Relaxed surfaces of NdNiAl (Pnma)

Miller indices refer to the conventional cell with roughly a = 7.1 Å, b = 4.4 Å, c = 7.3 Å. A slab's termination, or an adsorbate's site, needn't be the most stable one. Unless it was free, the lattice is the bulk crystal's, which may come from another functional.

A (101) slab with N added as an adsorbate (Al16NNd16Ni16), relaxed in RPBE with the first 30 atoms held:
49
Lattice="8.7831 0 0 0 10.5181 0 0 0 24.5995" pbc="T T F"
Nd 3.294 2.327 6.59
Nd 7.685 2.327 6.59
Nd 1.098 7.903 6.864
Nd 5.489 7.903 6.864
Ni 1.098 0.215 6.972
Ni 5.489 0.215 6.972
Al 3.294 5.525 7.471
Al 7.685 5.525 7.471
Ni 1.098 4.09 7.884
Ni 5.489 4.09 7.884
Al 3.294 10.041 7.949
Al 7.685 10.041 7.949
Ni 3.294 7.577 8.834
Ni 7.685 7.577 8.834
Al 1.098 1.658 8.874
Al 5.489 1.658 8.874
Al 1.098 6.124 9.449
Al 5.489 6.124 9.449
Nd 3.294 3.756 9.933
Nd 7.685 3.756 9.933
Ni 3.294 0.886 10.129
Ni 7.685 0.886 10.129
Nd 1.098 9.381 10.285
Nd 5.489 9.381 10.285
Nd 3.294 6.982 11.814
Nd 7.685 6.982 11.814
Ni 1.098 4.958 11.97
Ni 5.489 4.958 11.97
Nd 1.098 2.088 12.167
Nd 5.489 2.088 12.167
Al 3.29 10.225 12.675
Al 7.689 10.225 12.675
Al 3.296 4.185 13.192
Al 7.683 4.185 13.192
Ni 5.489 8.787 13.206
Ni 1.098 8.849 13.267
Al 1.098 6.363 14.09
Al 5.489 6.371 14.13
Ni 3.304 1.789 14.19
Ni 7.675 1.789 14.19
Al 5.489 0.29 14.592
Al 1.098 0.449 14.685
Ni 3.285 5.644 15.076
Ni 7.694 5.644 15.076
Nd 3.188 8.506 15.397
Nd 7.791 8.506 15.397
Nd 5.489 3.545 15.462
Nd 1.098 3.646 15.485
N 1.098 9.367 15.616

A (101) slab with N added as an adsorbate (Al16NNd16Ni16), relaxed in RPBE with the first 30 atoms held:
49
Lattice="8.7831 0 0 0 10.5181 0 0 0 24.5995" pbc="T T F"
Nd 3.294 2.327 6.59
Nd 7.685 2.327 6.59
Nd 1.098 7.903 6.864
Nd 5.489 7.903 6.864
Ni 1.098 0.215 6.972
Ni 5.489 0.215 6.972
Al 3.294 5.525 7.471
Al 7.685 5.525 7.471
Ni 1.098 4.09 7.884
Ni 5.489 4.09 7.884
Al 3.294 10.041 7.949
Al 7.685 10.041 7.949
Ni 3.294 7.577 8.834
Ni 7.685 7.577 8.834
Al 1.098 1.658 8.874
Al 5.489 1.658 8.874
Al 1.098 6.124 9.449
Al 5.489 6.124 9.449
Nd 3.294 3.756 9.933
Nd 7.685 3.756 9.933
Ni 3.294 0.886 10.129
Ni 7.685 0.886 10.129
Nd 1.098 9.381 10.285
Nd 5.489 9.381 10.285
Nd 3.294 6.982 11.814
Nd 7.685 6.982 11.814
Ni 1.098 4.958 11.97
Ni 5.489 4.958 11.97
Nd 1.098 2.088 12.167
Nd 5.489 2.088 12.167
Al 3.294 10.227 12.612
Al 7.685 10.207 12.586
Al 7.685 4.213 13.244
Ni 1.117 8.797 13.221
Ni 5.47 8.797 13.221
Al 3.294 4.172 13.28
Ni 7.685 1.634 14.131
Ni 3.294 1.69 14.146
Al 1.063 6.321 14.117
Al 5.524 6.322 14.117
Al 1.119 0.31 14.595
Al 5.468 0.31 14.595
Ni 3.294 5.668 15.114
Ni 7.685 5.711 15.165
Nd 3.293 8.45 15.209
Nd 7.685 8.527 15.217
Nd 0.916 3.508 15.72
Nd 5.672 3.508 15.719
N 7.685 4.311 16.323
